Relaxed crystal structures

Zn2GaPN4 (I-4), relaxed in r2SCANh:
{"group": "I-4", "cell": {"a": 4.465, "c": 8.455}, "sites": [["Zn", "2a", 0, 0, 0], ["Zn", "2c", 0, 0.5, 0.25], ["Ga", "2b", 0, 0, 0.5], ["P", "2d", 0, 0.5, 0.75], ["N", "8g", 0.2041, 0.7216, 0.6363]]}

ZnGa2SnN4 (Pc), relaxed in r2SCANh:
{"group": "Pn", "cell": {"a": 6.544, "b": 5.65, "c": 5.309, "beta": 89.97}, "sites": [["Ga", "2a", 0.125, 0.8321, 0], ["Ga", "2a", 0.3742, 0.3269, 0.0009], ["Zn", "2a", 0.6241, 0.8364, -0.0008], ["Sn", "2a", 0.8752, 0.3358, 0.0002], ["N", "2a", 0.1158, 0.8248, 0.3663], ["N", "2a", 0.3834, 0.323, 0.3673], ["N", "2a", 0.6334, 0.8429, 0.3855], ["N", "2a", 0.8656, 0.3425, 0.3894]]}

ZnGa2SnP4 (I-4), relaxed in r2SCANh:
{"group": "I-4", "cell": {"a": 5.548, "c": 11.073}, "sites": [["Ga", "2a", 0, 0, 0], ["Ga", "2c", 0, 0.5, 0.25], ["Zn", "2b", 0, 0, 0.5], ["Sn", "2d", 0, 0.5, 0.75], ["P", "8g", 0.2379, 0.2605, 0.1194]]}

MgInGaSnN4 (Pc), relaxed in r2SCANh:
{"group": "Pn", "cell": {"a": 6.786, "b": 5.842, "c": 5.445, "beta": 89.87}, "sites": [["Ga", "2a", 0.125, 0.8282, 0], ["Mg", "2a", 0.3744, 0.3315, -0.0038], ["In", "2a", 0.6258, 0.8403, -0.003], ["Sn", "2a", 0.8763, 0.3327, -0.0011], ["N", "2a", 0.128, 0.8173, 0.3576], ["N", "2a", 0.3916, 0.3332, 0.3809], ["N", "2a", 0.6226, 0.8514, 0.3953], ["N", "2a", 0.8595, 0.3274, 0.3783]]}

ZnGaAlSiAs4 (I-4), relaxed in r2SCANh:
{"group": "I-4", "cell": {"a": 5.635, "c": 11.105}, "sites": [["Ga", "2a", 0, 0, 0], ["Zn", "2c", 0, 0.5, 0.25], ["Al", "2b", 0, 0, 0.5], ["Si", "2d", 0, 0.5, 0.75], ["As", "8g", 0.2577, 0.2422, 0.1278]]}

CdGaAlSiAs4 (I-4), relaxed in r2SCANh:
{"group": "I-4", "cell": {"a": 5.772, "c": 11.142}, "sites": [["Ga", "2a", 0, 0, 0], ["Cd", "2c", 0, 0.5, 0.25], ["Al", "2b", 0, 0, 0.5], ["Si", "2d", 0, 0.5, 0.75], ["As", "8g", 0.2698, 0.2304, 0.1229]]}

MgGaAlGeAs4 (I-4), relaxed in r2SCANh:
{"group": "I-4", "cell": {"a": 5.784, "c": 11.262}, "sites": [["Ga", "2a", 0, 0, 0], ["Mg", "2c", 0, 0.5, 0.25], ["Al", "2b", 0, 0, 0.5], ["Ge", "2d", 0, 0.5, 0.75], ["As", "8g", 0.2614, 0.2387, 0.1219]]}

CdGaAlSiAs4 (I-4), relaxed in r2SCANh:
{"group": "I-4", "cell": {"a": 5.691, "c": 11.483}, "sites": [["Ga", "2a", 0, 0, 0], ["Al", "2c", 0, 0.5, 0.25], ["Si", "2b", 0, 0, 0.5], ["Cd", "2d", 0, 0.5, 0.75], ["As", "8g", 0.2473, 0.2704, 0.1188]]}

CdGaAlSiAs4 (Pc), relaxed in r2SCANh:
{"group": "Pn", "cell": {"a": 8.125, "b": 6.9, "c": 6.632, "beta": 90.05}, "sites": [["Ga", "2a", 0.125, 0.832, 0], ["Cd", "2a", 0.3774, 0.3421, 0.0006], ["Al", "2a", 0.6294, 0.832, -0.0006], ["Si", "2a", 0.8775, 0.3209, -0.0018], ["As", "2a", 0.1441, 0.8358, 0.3711], ["As", "2a", 0.3773, 0.3515, 0.3973], ["As", "2a", 0.6106, 0.836, 0.3707], ["As", "2a", 0.877, 0.3036, 0.3541]]}

CdGaAlSiAs4 (P2221), relaxed in r2SCANh:
{"group": "P222_1", "cell": {"a": 5.831, "b": 11.209, "c": 5.693}, "sites": [["Cd", "2c", 0, 0.1259, 0.25], ["Ga", "2d", 0.5, 0.3759, 0.25], ["Al", "2c", 0, 0.6253, 0.25], ["Si", "2d", 0.5, 0.8749, 0.25], ["As", "2a", 0.282, 0, 0], ["As", "2b", 0.2414, 0.5, 0], ["As", "4e", 0.2634, 0.2518, 0.5202]]}

CdGaAlSiAs4 (P-421m), relaxed in r2SCANh:
{"group": "P-42_1m", "cell": {"a": 5.778, "c": 11.12}, "sites": [["Ga", "2a", 0, 0, 0], ["Al", "2b", 0, 0, 0.5], ["Cd", "2c", 0, 0.5, 0.2521], ["Si", "2c", 0, 0.5, 0.7509], ["As", "4e", 0.2681, 0.7681, 0.1235], ["As", "4e", 0.2286, 0.7286, 0.6223]]}
